Relaxed structures from a DFT study of Ti substituting for Ru at the metastable form of the coincidence interface of RuAl(110) with O-terminated α-quartz SiO2(0001)

They can include metastable forms and reference structures, such as a clean host or a free molecule. Learned potentials proposed many of the starting structures, and made any amorphous part.

A periodic cell (Al66O72Ru65Si30Ti), relaxed in r2SCAN with the first 38 atoms held:
234
Lattice="0 8.4365 0 -14.9137 0 0 -0.3775 -0.368 24.6038" pbc="T T T"
Si -12.149 1.539 21.187
Si -7.109 1.477 21.15
Si -4.589 5.694 21.161
Si -9.642 5.775 21.164
Si -2.191 1.655 21.312
Si -14.53 5.957 21.252
O -5.841 2.028 22.003
O -3.254 6.054 22.018
O -13.243 0.809 22.143
O -10.845 1.827 22.109
O -10.687 4.999 22.146
O -5.65 5.104 22.238
O -13.221 6.101 22.187
O -8.434 6.204 22.179
O -8.008 0.705 22.294
O -0.905 1.721 22.322
O -3.345 1.263 22.426
O -0.666 5.483 22.448
Al -5.066 1.272 23.49
Al -14.29 1.354 23.508
Al -2.251 5.518 23.451
Ru -9.938 3.483 23.61
Ru -6.444 3.463 23.625
Al -11.145 5.762 23.739
Ru -9.379 7.643 23.668
Ru -12.75 7.711 23.694
Ru -3.587 7.673 23.72
Al -10.987 1.09 23.755
Al -8.199 1.656 23.828
Ru -0.695 3.489 23.822
Al -8.128 5.328 23.751
Al -14.022 5.457 23.793
Ru -6.732 7.784 23.785
Al -2.129 1.328 23.922
Ru -3.637 3.45 23.909
Al -5.231 5.747 23.873
Ru -0.716 7.587 23.914
Ru -12.616 3.34 23.998
Ru -6.24 1.718 1.113
Ru -12.246 1.818 1.06
Ru -3.24 5.911 1.117
Ru -9.243 5.96 1.141
Ru -0.341 6.01 1.15
Ru -9.259 1.73 1.19
Ru -0.244 1.705 1.208
Ru -3.334 1.76 1.195
Al -7.762 3.845 1.171
Ru -12.217 5.93 1.182
Ru -6.297 5.968 1.185
Al -10.74 8.054 1.161
Al -4.752 8.057 1.205
Al -1.742 3.819 1.3
Al -13.816 3.896 1.33
Al -10.635 3.876 1.317
Al -4.843 3.867 1.258
Al -13.655 8.064 1.266
Al -7.779 8.069 1.262
Al -1.855 8.107 1.286
Al -13.686 1.732 3.33
Al -10.764 1.745 3.312
Al -7.734 1.717 3.302
Al -4.808 1.745 3.317
Al -1.792 1.729 3.313
Ru -12.23 3.849 3.341
Ru -9.219 3.826 3.345
Ru -3.286 3.836 3.326
Ru -6.294 3.855 3.313
Al -10.716 5.946 3.298
Al -4.744 5.947 3.269
Al -13.736 5.959 3.307
Al -7.793 5.973 3.297
Al -1.798 5.957 3.306
Ru -12.213 8.056 3.31
Ru -9.271 8.077 3.309
Ru -6.253 8.057 3.316
Ru -3.297 8.068 3.322
Ru -0.291 8.066 3.332
Ru -0.307 3.837 3.379
Ru -9.255 1.743 5.449
Ru -3.295 1.735 5.425
Ru -0.285 1.731 5.435
Al -10.766 3.831 5.442
Al -4.764 3.848 5.403
Ru -12.226 5.948 5.408
Ru -9.255 5.93 5.431
Ru -0.32 5.947 5.421
Ru -6.26 5.95 5.373
Ru -3.265 5.955 5.412
Al -13.721 8.051 5.444
Al -10.751 8.06 5.42
Al -7.769 8.065 5.403
Al -4.753 8.065 5.418
Al -1.793 8.069 5.432
Ru -12.237 1.724 5.463
Ru -6.258 1.748 5.452
Al -13.7 3.841 5.465
Al -7.744 3.839 5.453
Al -1.811 3.834 5.463
Al -4.759 5.966 7.424
Al -7.739 1.721 7.536
Al -1.806 1.743 7.48
Ru -0.292 3.83 7.542
Al -10.748 5.933 7.521
Al -13.761 5.951 7.463
Al -7.701 5.963 7.459
Ru -9.294 8.035 7.517
Ru -6.217 8.078 7.483
Al -13.719 1.722 7.601
Al -10.774 1.728 7.577
Al -4.744 1.735 7.602
Ru -9.225 3.832 7.576
Ru -6.243 3.837 7.575
Ru -3.322 3.845 7.55
Ru -12.226 3.86 7.611
Al -1.793 5.949 7.591
Ru -12.237 8.033 7.564
Ru -3.255 8.062 7.551
Ru -0.326 8.056 7.556
Al -7.753 8.067 9.364
Al -1.802 3.97 9.494
Al -13.814 3.739 9.645
Ru -7.743 3.96 9.636
Ru -6.105 6.012 9.636
Al -13.751 8.087 9.552
Al -4.707 8.156 9.61
Ru -9.247 1.714 9.688
Al -10.613 3.805 9.67
Al -4.815 3.774 9.705
Ru -12.346 5.895 9.688
Ru -3.428 5.946 9.699
Ru -9.17 5.963 9.69
Al -1.799 7.938 9.672
Al -10.855 8.068 9.653
Ru -6.267 1.703 9.788
Ru -0.466 1.716 9.783
Ru -3.137 1.764 9.797
Ru -0.182 5.931 9.834
Ru -12.266 1.723 9.866
Ru -10.757 5.833 11.486
Al -7.745 2.462 11.645
Ru -12.208 3.73 11.643
Ru -9.142 7.945 11.562
Ru -6.844 8.197 11.555
Al -1.877 5.733 11.697
Al -13.942 1.247 11.841
Al -4.65 1.623 11.802
Al -1.31 2.716 11.847
Ti -10.579 1.901 11.862
Al -6.819 5.567 11.91
Al -13.515 6.354 12.11
O -2.168 4.102 12.701
O -4.94 0.165 12.797
O -7.245 4.096 12.803
O -14.399 8.102 12.795
O -10.407 0.33 13.005
O -9.015 2.515 13.024
O -4.446 2.82 13.048
O -13.502 4.738 13.02
O -14.812 2.461 13.094
O -12.004 6.734 13.078
O -1.769 6.769 13.079
O -6.595 6.688 13.28
Si -3.379 3.71 13.8
Si -0.766 7.75 13.819
Si -13.983 3.566 14.025
Si -8.312 3.638 13.961
Si -11.21 7.781 14.005
Si -5.784 7.908 13.99
O -1.607 0.585 14.386
O -4.096 5.002 14.434
O -9.37 4.724 14.484
O -6.837 0.52 14.648
O -12.257 0.25 14.84
O -12.8 2.81 14.857
O -2.623 2.919 14.989
O -14.917 4.352 15.082
O -14.981 7.03 15.091
O -10.167 7.113 15.053
O -7.494 3.031 15.201
O -4.855 7.367 15.192
Si -2.023 1.567 15.611
Si -9.552 5.778 15.713
Si -4.399 5.918 15.73
Si -12.228 1.575 15.756
Si -7.023 1.61 15.818
Si -14.59 5.709 15.908
O -10.713 1.846 16.273
O -13.023 5.806 16.283
O -0.693 1.919 16.447
O -8.101 6.002 16.38
O -3.112 0.954 16.639
O -5.623 1.835 16.579
O -3.029 6.107 16.555
O -5.564 5.291 16.674
O -8.189 1.117 16.811
O -10.56 5.213 16.851
O -13.154 1.29 17.045
O -0.518 5.612 17.27
Si -9.648 1.412 17.432
Si -6.981 5.501 17.445
Si -4.446 1.24 17.507
Si -12.014 5.493 17.507
Si -14.637 1.472 17.647
Si -2.051 5.654 17.744
O -4.897 -0.152 18.177
O -10.077 0.033 18.154
O -7.421 4.116 18.167
O -2.463 4.186 18.247
O -15.181 0.091 18.28
O -12.531 4.189 18.309
O -9.561 2.62 18.5
O -11.982 6.736 18.539
O -6.866 6.638 18.585
O -4.188 2.299 18.704
O -14.593 2.605 18.797
O -2.113 6.721 18.955
Si -8.496 3.57 19.262
Si -5.916 7.723 19.299
Si -11.039 7.824 19.28
Si -3.416 3.539 19.367
Si -13.545 3.65 19.45
Si -1.13 7.883 19.48
O -6.789 0.484 19.919
O -11.916 0.579 19.91
O -4.427 4.649 19.934
O -9.246 4.83 19.92
O -14.405 4.855 20.094
O -2.072 0.554 20.164
O -7.817 2.751 20.464
O -10.225 7.122 20.479
O -5.097 7.075 20.512
O -12.719 2.946 20.632
O -2.505 3.065 20.623
O -15.029 7.333 20.603

A periodic cell (Al66O72Ru65Si30Ti), relaxed in r2SCAN with the first 38 atoms held:
234
Lattice="0 8.4365 0 -14.9137 0 0 -0.3775 -0.368 24.6038" pbc="T T T"
Si -12.149 1.539 21.187
Si -7.109 1.477 21.15
Si -4.589 5.694 21.161
Si -9.642 5.775 21.164
Si -2.191 1.655 21.312
Si -14.53 5.957 21.252
O -5.841 2.028 22.003
O -3.254 6.054 22.018
O -13.243 0.809 22.143
O -10.845 1.827 22.109
O -10.687 4.999 22.146
O -5.65 5.104 22.238
O -13.221 6.101 22.187
O -8.434 6.204 22.179
O -8.008 0.705 22.294
O -0.905 1.721 22.322
O -3.345 1.263 22.426
O -0.666 5.483 22.448
Al -5.066 1.272 23.49
Al -14.29 1.354 23.508
Al -2.251 5.518 23.451
Ru -9.938 3.483 23.61
Ru -6.444 3.463 23.625
Al -11.145 5.762 23.739
Ru -9.379 7.643 23.668
Ru -12.75 7.711 23.694
Ru -3.587 7.673 23.72
Al -10.987 1.09 23.755
Al -8.199 1.656 23.828
Ru -0.695 3.489 23.822
Al -8.128 5.328 23.751
Al -14.022 5.457 23.793
Ru -6.732 7.784 23.785
Al -2.129 1.328 23.922
Ru -3.637 3.45 23.909
Al -5.231 5.747 23.873
Ru -0.716 7.587 23.914
Ru -12.616 3.34 23.998
Ru -6.238 1.72 1.112
Ru -12.245 1.821 1.059
Ru -3.238 5.913 1.121
Ru -9.241 5.962 1.145
Ru -9.258 1.732 1.188
Ru -0.244 1.708 1.208
Ru -3.333 1.764 1.194
Al -7.761 3.846 1.172
Ru -12.216 5.931 1.186
Ru -6.297 5.968 1.188
Ru -0.341 6.011 1.153
Al -10.739 8.054 1.161
Al -4.751 8.058 1.206
Al -1.741 3.823 1.302
Al -13.816 3.899 1.331
Al -10.633 3.88 1.319
Al -4.841 3.87 1.261
Al -13.654 8.066 1.266
Al -7.778 8.071 1.262
Al -1.853 8.109 1.284
Al -13.687 1.736 3.322
Al -7.73 1.724 3.295
Al -4.801 1.749 3.316
Al -1.793 1.733 3.308
Al -10.76 1.75 3.3
Ru -9.214 3.835 3.349
Ru -3.285 3.843 3.333
Ru -12.227 3.856 3.342
Ru -6.292 3.862 3.318
Al -10.716 5.949 3.313
Al -13.73 5.963 3.319
Al -7.793 5.978 3.31
Al -4.747 5.952 3.28
Al -1.789 5.961 3.318
Ru -12.209 8.06 3.309
Ru -9.269 8.08 3.309
Ru -6.253 8.061 3.317
Ru -3.291 8.07 3.32
Ru -0.288 8.068 3.331
Ru -0.305 3.843 3.382
Ru -12.23 1.726 5.434
Ru -3.287 1.746 5.43
Ru -0.291 1.739 5.423
Ru -9.251 1.753 5.432
Ru -6.251 1.754 5.444
Al -10.76 3.844 5.44
Al -4.771 3.858 5.416
Ru -12.224 5.953 5.439
Ru -6.267 5.96 5.395
Ru -3.262 5.96 5.416
Ru -0.303 5.953 5.443
Al -13.718 8.056 5.441
Al -10.745 8.062 5.42
Al -7.769 8.073 5.402
Al -4.742 8.071 5.406
Al -1.788 8.073 5.428
Al -13.696 3.848 5.466
Al -7.739 3.849 5.463
Al -1.804 3.846 5.471
Ru -9.255 5.942 5.461
Al -4.754 5.97 7.436
Al -13.741 1.724 7.543
Al -10.764 1.736 7.542
Al -7.718 1.739 7.51
Al -1.793 1.75 7.499
Ru -0.282 3.844 7.547
Al -13.723 5.945 7.542
Al -7.732 5.976 7.518
Ru -0.323 8.049 7.548
Ru -9.288 8.071 7.519
Ru -6.203 8.082 7.465
Ru -3.251 8.079 7.541
Al -4.747 1.756 7.597
Ru -12.215 3.828 7.603
Ru -9.219 3.836 7.576
Ru -6.259 3.862 7.606
Ru -3.321 3.851 7.553
Al -10.747 5.944 7.58
Al -1.795 5.954 7.596
Ru -12.234 8.052 7.554
Al -7.7 8.072 9.329
Al -1.799 3.96 9.495
Al -13.744 8.055 9.545
Ru -9.241 1.708 9.647
Al -10.632 3.802 9.648
Ru -6.098 6.024 9.642
Al -4.699 8.174 9.596
Al -13.778 3.807 9.666
Al -4.807 3.8 9.724
Ru -7.793 3.99 9.678
Ru -3.421 5.966 9.691
Al -1.799 7.984 9.668
Al -10.874 8.069 9.657
Ru -12.277 1.725 9.772
Ru -6.279 1.744 9.782
Ru -0.385 1.727 9.773
Ru -3.143 1.784 9.809
Ru -12.252 5.921 9.796
Ru -0.242 5.945 9.824
Ru -9.197 6.027 9.812
Ru -6.827 -0.088 11.535
Ru -9.069 7.969 11.523
Ru -10.722 1.654 11.715
Al -7.829 2.479 11.69
Ru -12.133 3.683 11.673
Al -1.877 5.719 11.706
Al -4.611 1.632 11.818
Al -1.347 2.673 11.821
Ti -10.853 5.623 11.766
Al -13.897 1.254 11.857
Al -7.13 5.684 11.887
Al -13.588 6.344 12.019
O -2.177 4.083 12.691
O -4.952 0.149 12.768
O -7.335 4.159 12.799
O -14.381 8.089 12.777
O -10.249 0.198 13.046
O -13.538 4.731 12.955
O -14.817 2.446 13.08
O -8.978 2.423 13.098
O -4.463 2.807 13.084
O -11.963 6.684 13.072
O -1.744 6.751 13.093
O -6.696 6.758 13.265
Si -3.382 3.71 13.802
Si -0.748 7.75 13.816
Si -14.009 3.579 13.993
Si -8.345 3.616 13.974
Si -11.201 7.764 14.022
Si -5.821 7.924 13.976
O -1.599 0.586 14.373
O -4.085 5.008 14.433
O -9.437 4.714 14.462
O -6.808 0.589 14.643
O -12.251 0.298 14.76
O -12.818 2.846 14.841
O -2.614 2.922 14.987
O -14.93 4.382 15.046
O -14.951 7.059 15.099
O -10.238 7.079 15.13
O -7.491 3.098 15.239
O -4.889 7.361 15.167
Si -2.027 1.563 15.602
Si -12.232 1.601 15.717
Si -9.58 5.738 15.732
Si -4.411 5.925 15.719
Si -7.021 1.66 15.823
Si -14.589 5.719 15.9
O -10.725 1.854 16.262
O -13.022 5.792 16.286
O -0.703 1.919 16.447
O -8.119 5.963 16.369
O -3.125 0.949 16.619
O -5.63 1.869 16.607
O -3.048 6.129 16.555
O -5.57 5.291 16.667
O -8.198 1.136 16.792
O -10.566 5.158 16.879
O -13.163 1.28 16.998
O -0.531 5.615 17.251
Si -9.655 1.421 17.42
Si -6.986 5.492 17.437
Si -4.448 1.245 17.506
Si -12.019 5.48 17.517
Si -14.633 1.464 17.631
Si -2.063 5.664 17.733
O -10.078 0.042 18.147
O -4.904 -0.149 18.168
O -7.415 4.114 18.178
O -2.469 4.195 18.241
O -15.174 0.084 18.272
O -12.543 4.185 18.323
O -9.566 2.625 18.494
O -11.976 6.737 18.533
O -6.878 6.645 18.565
O -4.164 2.288 18.712
O -14.584 2.589 18.79
O -2.111 6.725 18.951
Si -8.499 3.568 19.263
Si -5.923 7.722 19.288
Si -11.035 7.827 19.274
Si -3.408 3.54 19.367
Si -13.556 3.642 19.457
Si -1.125 7.884 19.475
O -6.79 0.482 19.92
O -11.914 0.581 19.908
O -4.424 4.641 19.941
O -9.247 4.828 19.921
O -14.419 4.846 20.099
O -2.064 0.555 20.164
O -7.825 2.747 20.465
O -10.223 7.122 20.474
O -5.103 7.067 20.499
O -12.729 2.945 20.642
O -2.493 3.068 20.622
O -15.023 7.332 20.597

A periodic cell (Al66O72Ru65Si30Ti), relaxed in r2SCAN with the first 38 atoms held:
234
Lattice="0 8.4365 0 -14.9137 0 0 -0.3775 -0.368 24.6038" pbc="T T T"
Si -12.149 1.539 21.187
Si -7.109 1.477 21.15
Si -4.589 5.694 21.161
Si -9.642 5.775 21.164
Si -2.191 1.655 21.312
Si -14.53 5.957 21.252
O -5.841 2.028 22.003
O -3.254 6.054 22.018
O -13.243 0.809 22.143
O -10.845 1.827 22.109
O -10.687 4.999 22.146
O -5.65 5.104 22.238
O -13.221 6.101 22.187
O -8.434 6.204 22.179
O -8.008 0.705 22.294
O -0.905 1.721 22.322
O -3.345 1.263 22.426
O -0.666 5.483 22.448
Al -5.066 1.272 23.49
Al -14.29 1.354 23.508
Al -2.251 5.518 23.451
Ru -9.938 3.483 23.61
Ru -6.444 3.463 23.625
Al -11.145 5.762 23.739
Ru -9.379 7.643 23.668
Ru -12.75 7.711 23.694
Ru -3.587 7.673 23.72
Al -10.987 1.09 23.755
Al -8.199 1.656 23.828
Ru -0.695 3.489 23.822
Al -8.128 5.328 23.751
Al -14.022 5.457 23.793
Ru -6.732 7.784 23.785
Al -2.129 1.328 23.922
Ru -3.637 3.45 23.909
Al -5.231 5.747 23.873
Ru -0.716 7.587 23.914
Ru -12.616 3.34 23.998
Ru -6.237 1.723 1.114
Ru -12.243 1.825 1.061
Ru -3.236 5.918 1.12
Ru -9.237 5.967 1.147
Ru -9.256 1.735 1.193
Ru -0.24 1.709 1.207
Ru -3.333 1.769 1.197
Al -7.758 3.849 1.176
Ru -12.213 5.935 1.182
Ru -6.296 5.974 1.189
Ru -0.341 6.02 1.15
Al -10.734 8.058 1.169
Al -4.753 8.061 1.216
Al -1.736 3.827 1.299
Al -13.816 3.903 1.33
Al -10.63 3.884 1.318
Al -4.839 3.876 1.261
Al -13.642 8.071 1.272
Al -7.776 8.076 1.272
Al -1.858 8.115 1.293
Al -13.68 1.743 3.332
Al -7.723 1.734 3.307
Al -1.783 1.738 3.31
Al -10.754 1.758 3.312
Al -4.811 1.758 3.323
Ru -9.214 3.84 3.35
Ru -3.273 3.847 3.325
Ru -12.228 3.86 3.338
Ru -6.286 3.869 3.311
Al -13.722 5.973 3.304
Al -10.713 5.957 3.302
Al -7.778 5.982 3.313
Al -4.742 5.959 3.278
Al -1.802 5.976 3.315
Ru -12.194 8.071 3.328
Ru -9.261 8.088 3.334
Ru -6.254 8.068 3.341
Ru -3.302 8.085 3.336
Ru -0.281 8.077 3.328
Ru -0.302 3.855 3.385
Ru -3.283 1.754 5.417
Ru -0.278 1.76 5.432
Al -10.781 3.857 5.426
Al -7.724 3.866 5.447
Al -4.749 3.871 5.388
Ru -12.219 5.979 5.419
Ru -9.25 5.951 5.438
Ru -6.238 5.974 5.406
Ru -3.269 5.986 5.428
Ru -0.302 5.962 5.414
Al -13.712 8.077 5.446
Al -1.771 8.089 5.415
Ru -12.218 1.736 5.461
Ru -9.244 1.768 5.455
Ru -6.258 1.772 5.465
Al -13.68 3.859 5.473
Al -1.807 3.863 5.476
Al -10.705 8.08 5.484
Al -7.765 8.086 5.454
Al -4.773 8.094 5.468
Al -7.709 5.984 7.437
Al -1.792 1.786 7.485
Ru -9.249 3.846 7.538
Al -13.751 5.976 7.471
Al -10.75 5.975 7.518
Al -4.738 6.027 7.502
Ru -3.218 8.091 7.536
Ru -0.313 8.081 7.545
Al -13.714 1.749 7.58
Al -10.754 1.734 7.578
Al -7.745 1.738 7.559
Al -4.721 1.751 7.589
Ru -12.208 3.867 7.64
Ru -6.201 3.864 7.566
Ru -3.332 3.886 7.564
Ru -0.268 3.859 7.555
Al -1.76 5.968 7.564
Ru -12.226 8.065 7.58
Ru -6.254 8.105 7.587
Ru -9.23 8.063 7.654
Ru -7.756 3.982 9.537
Al -1.774 3.981 9.496
Al -13.753 8.102 9.541
Al -4.677 8.234 9.516
Ru -9.138 6.002 9.635
Ru -9.273 1.698 9.734
Al -13.79 3.771 9.711
Al -10.569 3.827 9.691
Ru -12.35 5.901 9.684
Ru -6.188 6.053 9.712
Al -1.758 8.011 9.676
Al -10.892 8.066 9.709
Ru -0.421 1.745 9.775
Ru -6.253 1.828 9.774
Ru -3.127 1.812 9.778
Al -4.752 3.875 9.757
Ru -3.323 6.031 9.778
Al -7.648 8.156 9.758
Ru -12.252 1.749 9.873
Ru -0.197 5.957 9.855
Ru -10.743 5.871 11.486
Al -7.742 2.602 11.611
Ti -4.897 6.466 11.61
Ru -9.354 7.907 11.617
Ru -11.995 3.774 11.73
Al -13.925 1.229 11.836
Al -4.715 1.566 11.753
Al -1.299 2.686 11.835
Al -1.88 5.711 11.761
Ru -10.657 1.842 11.876
Al -7.669 5.957 11.88
Al -13.546 6.352 12.084
O -4.802 -0.043 12.645
O -2.16 4.025 12.734
O -7.569 4.319 12.684
O -14.422 8.11 12.788
O -13.497 4.72 12.97
O -12.057 6.794 13.042
O -8.803 2.309 13.062
O -14.771 2.447 13.071
O -4.427 2.667 13.09
O -6.456 6.635 13.098
O -10.303 0.337 13.211
O -1.743 6.721 13.168
Si -3.392 3.635 13.803
Si -0.752 7.758 13.849
Si -8.349 3.598 13.932
Si -5.778 7.898 13.866
Si -13.977 3.573 14.005
Si -11.243 7.756 14.046
O -4.13 4.979 14.339
O -6.771 0.589 14.442
O -1.604 0.604 14.388
O -9.498 4.514 14.591
O -12.804 2.808 14.84
O -12.295 0.224 14.881
O -14.91 4.38 15.045
O -2.662 2.925 15.056
O -7.336 3.098 15.093
O -10.273 6.966 15.082
O -14.939 7.072 15.126
O -4.903 7.343 15.113
Si -2.025 1.565 15.631
Si -6.984 1.63 15.68
Si -9.614 5.659 15.743
Si -4.425 5.899 15.658
Si -12.239 1.576 15.753
Si -14.581 5.718 15.907
O -10.726 1.847 16.261
O -13.019 5.781 16.305
O -8.131 5.934 16.331
O -5.61 1.76 16.508
O -0.694 1.936 16.454
O -3.05 6.078 16.482
O -8.2 1.13 16.62
O -5.578 5.285 16.621
O -3.095 0.914 16.653
O -10.564 5.152 16.949
O -13.157 1.327 17.057
O -0.542 5.602 17.246
Si -9.613 1.406 17.365
Si -6.989 5.496 17.404
Si -4.449 1.221 17.487
Si -12.026 5.488 17.549
Si -14.641 1.477 17.655
Si -2.082 5.658 17.7
O -10.027 0.037 18.129
O -4.89 -0.157 18.183
O -7.389 4.129 18.176
O -2.489 4.198 18.228
O -15.187 0.089 18.27
O -9.485 2.6 18.445
O -12.558 4.198 18.354
O -6.88 6.664 18.517
O -11.978 6.767 18.536
O -4.216 2.316 18.659
O -14.615 2.592 18.822
O -2.144 6.741 18.899
Si -3.432 3.536 19.348
Si -8.476 3.57 19.253
Si -5.932 7.719 19.283
Si -11.005 7.844 19.26
Si -13.572 3.639 19.475
Si -1.147 7.877 19.462
O -6.798 0.481 19.915
O -11.877 0.601 19.899
O -4.431 4.643 19.938
O -9.249 4.813 19.923
O -14.436 4.84 20.109
O -2.077 0.544 20.17
O -7.81 2.754 20.464
O -10.204 7.123 20.459
O -5.125 7.057 20.498
O -2.515 3.049 20.596
O -15.045 7.316 20.58
O -12.74 2.944 20.656

A periodic cell (Al66O72Ru65Si30Ti), relaxed in r2SCAN with the first 38 atoms held:
234
Lattice="0 8.4365 0 -14.9137 0 0 -0.3775 -0.368 24.6038" pbc="T T T"
Si -12.149 1.539 21.187
Si -7.109 1.477 21.15
Si -4.589 5.694 21.161
Si -9.642 5.775 21.164
Si -2.191 1.655 21.312
Si -14.53 5.957 21.252
O -5.841 2.028 22.003
O -3.254 6.054 22.018
O -13.243 0.809 22.143
O -10.845 1.827 22.109
O -10.687 4.999 22.146
O -5.65 5.104 22.238
O -13.221 6.101 22.187
O -8.434 6.204 22.179
O -8.008 0.705 22.294
O -0.905 1.721 22.322
O -3.345 1.263 22.426
O -0.666 5.483 22.448
Al -5.066 1.272 23.49
Al -14.29 1.354 23.508
Al -2.251 5.518 23.451
Ru -9.938 3.483 23.61
Ru -6.444 3.463 23.625
Al -11.145 5.762 23.739
Ru -9.379 7.643 23.668
Ru -12.75 7.711 23.694
Ru -3.587 7.673 23.72
Al -10.987 1.09 23.755
Al -8.199 1.656 23.828
Ru -0.695 3.489 23.822
Al -8.128 5.328 23.751
Al -14.022 5.457 23.793
Ru -6.732 7.784 23.785
Al -2.129 1.328 23.922
Ru -3.637 3.45 23.909
Al -5.231 5.747 23.873
Ru -0.716 7.587 23.914
Ru -12.616 3.34 23.998
Ru -6.241 1.717 1.112
Ru -12.25 1.817 1.058
Ru -3.241 5.911 1.12
Ru -9.246 5.96 1.143
Ru -9.263 1.729 1.188
Ru -0.248 1.704 1.209
Ru -3.338 1.76 1.195
Al -7.764 3.845 1.174
Ru -12.22 5.927 1.183
Ru -6.298 5.966 1.186
Ru -0.346 6.008 1.151
Al -10.744 8.052 1.16
Al -4.755 8.055 1.208
Al -1.746 3.818 1.302
Al -13.819 3.895 1.332
Al -10.638 3.876 1.317
Al -4.846 3.867 1.26
Al -13.661 8.063 1.266
Al -7.779 8.068 1.26
Al -1.858 8.106 1.287
Al -13.696 1.731 3.325
Al -10.775 1.742 3.298
Al -7.732 1.72 3.289
Al -4.814 1.742 3.32
Al -1.803 1.728 3.31
Ru -3.292 3.834 3.333
Ru -12.235 3.851 3.347
Ru -6.297 3.856 3.319
Al -10.723 5.946 3.299
Al -4.75 5.946 3.273
Al -13.745 5.958 3.309
Al -7.795 5.967 3.296
Al -1.806 5.955 3.315
Ru -12.22 8.054 3.307
Ru -9.273 8.075 3.304
Ru -6.26 8.053 3.317
Ru -3.302 8.065 3.325
Ru -0.301 8.064 3.336
Ru -9.229 3.826 3.352
Ru -0.315 3.837 3.382
Ru -12.244 1.721 5.442
Ru -9.258 1.737 5.415
Ru -6.274 1.737 5.45
Ru -3.305 1.735 5.43
Ru -0.305 1.726 5.426
Al -4.778 3.841 5.415
Ru -12.237 5.942 5.413
Ru -9.259 5.938 5.428
Ru -3.283 5.948 5.425
Ru -0.328 5.945 5.429
Ru -6.269 5.951 5.382
Al -13.727 8.048 5.443
Al -10.76 8.054 5.418
Al -7.781 8.061 5.406
Al -4.757 8.062 5.423
Al -1.813 8.061 5.439
Al -13.714 3.836 5.471
Al -10.77 3.832 5.46
Al -7.754 3.839 5.454
Al -1.815 3.834 5.472
Al -10.783 1.734 7.525
Al -7.768 1.73 7.528
Al -1.813 1.738 7.488
Al -13.76 5.946 7.476
Al -10.764 5.928 7.519
Al -7.727 5.965 7.478
Al -4.78 5.961 7.46
Ru -9.297 8.047 7.507
Ru -0.341 8.045 7.547
Ru -6.237 8.075 7.476
Al -13.755 1.715 7.555
Al -4.754 1.734 7.605
Ru -12.255 3.833 7.625
Ru -9.246 3.842 7.573
Ru -6.257 3.839 7.569
Ru -3.325 3.844 7.557
Ru -0.3 3.831 7.556
Al -1.81 5.946 7.601
Ru -12.242 8.038 7.564
Ru -3.277 8.059 7.565
Al -7.749 8.077 9.387
Al -1.811 3.96 9.504
Al -13.771 8.068 9.538
Ti -7.705 3.905 9.566
Al -4.75 8.157 9.622
Ru -9.335 1.655 9.658
Al -13.802 3.74 9.706
Al -10.638 3.794 9.662
Al -4.797 3.789 9.699
Ru -12.337 5.888 9.717
Ru -9.244 5.987 9.671
Ru -6.164 6.006 9.684
Ru -3.424 5.951 9.72
Al -1.807 7.945 9.672
Al -10.87 8.017 9.692
Ru -12.285 1.697 9.804
Ru -6.297 1.726 9.779
Ru -0.442 1.709 9.782
Ru -3.143 1.763 9.797
Ru -0.202 5.928 9.822
Ru -10.735 5.801 11.535
Ru -9.123 7.951 11.579
Ru -6.722 8.09 11.588
Al -7.923 1.913 11.672
Ru -12.048 3.705 11.7
Al -1.851 5.726 11.704
Al -13.893 1.248 11.85
Ru -10.779 1.711 11.791
Al -4.695 1.701 11.78
Al -1.297 2.694 11.845
Al -6.463 5.502 12.014
Al -13.501 6.35 12.09
O -2.139 4.093 12.702
O -4.904 0.26 12.822
O -7.317 4.23 12.766
O -14.373 8.1 12.786
O -4.487 2.931 12.999
O -13.512 4.715 12.954
O -10.284 0.233 13.087
O -14.791 2.443 13.086
O -8.896 2.364 13.095
O -12.008 6.723 13.087
O -1.726 6.755 13.09
O -6.407 6.696 13.32
Si -3.372 3.733 13.786
Si -0.731 7.748 13.824
Si -8.268 3.611 13.901
Si -13.975 3.571 14.001
Si -11.201 7.737 14.041
Si -5.684 7.963 14.037
O -1.585 0.576 14.39
O -4.048 5.042 14.434
O -9.399 4.614 14.491
O -6.786 0.521 14.677
O -12.232 0.256 14.833
O -12.794 2.82 14.84
O -2.654 2.887 14.958
O -14.903 4.371 15.052
O -14.94 7.042 15.103
O -10.205 7.016 15.093
O -7.377 3.082 15.153
O -4.737 7.427 15.223
Si -2.017 1.562 15.606
Si -12.215 1.588 15.74
Si -9.552 5.678 15.709
Si -4.347 5.948 15.741
Si -6.988 1.66 15.806
Si -14.555 5.709 15.905
O -10.714 1.861 16.28
O -12.986 5.783 16.273
O -0.69 1.945 16.436
O -8.095 5.944 16.351
O -5.596 1.85 16.596
O -2.976 6.095 16.567
O -3.087 0.957 16.656
O -5.535 5.332 16.662
O -8.179 1.181 16.779
O -10.536 5.138 16.881
O -13.155 1.302 17.022
O -0.474 5.597 17.273
Si -9.632 1.44 17.424
Si -6.963 5.502 17.425
Si -4.426 1.244 17.52
Si -11.986 5.478 17.511
Si -14.632 1.484 17.633
Si -2.005 5.642 17.757
O -4.878 -0.148 18.189
O -10.039 0.062 18.165
O -7.379 4.125 18.18
O -15.177 0.102 18.269
O -12.53 4.199 18.332
O -2.429 4.179 18.261
O -9.543 2.645 18.495
O -11.944 6.75 18.509
O -6.87 6.66 18.55
O -4.165 2.299 18.719
O -14.589 2.606 18.792
O -2.078 6.712 18.963
Si -8.473 3.583 19.261
Si -5.918 7.726 19.291
Si -11.016 7.837 19.27
Si -3.398 3.543 19.374
Si -13.549 3.651 19.457
Si -1.111 7.892 19.479
O -6.789 0.487 19.917
O -11.907 0.583 19.907
O -4.412 4.654 19.932
O -9.227 4.839 19.921
O -14.417 4.85 20.099
O -2.063 0.555 20.163
O -7.811 2.756 20.468
O -10.224 7.123 20.479
O -5.113 7.067 20.509
O -12.73 2.945 20.643
O -2.497 3.072 20.638
O -15.009 7.341 20.602
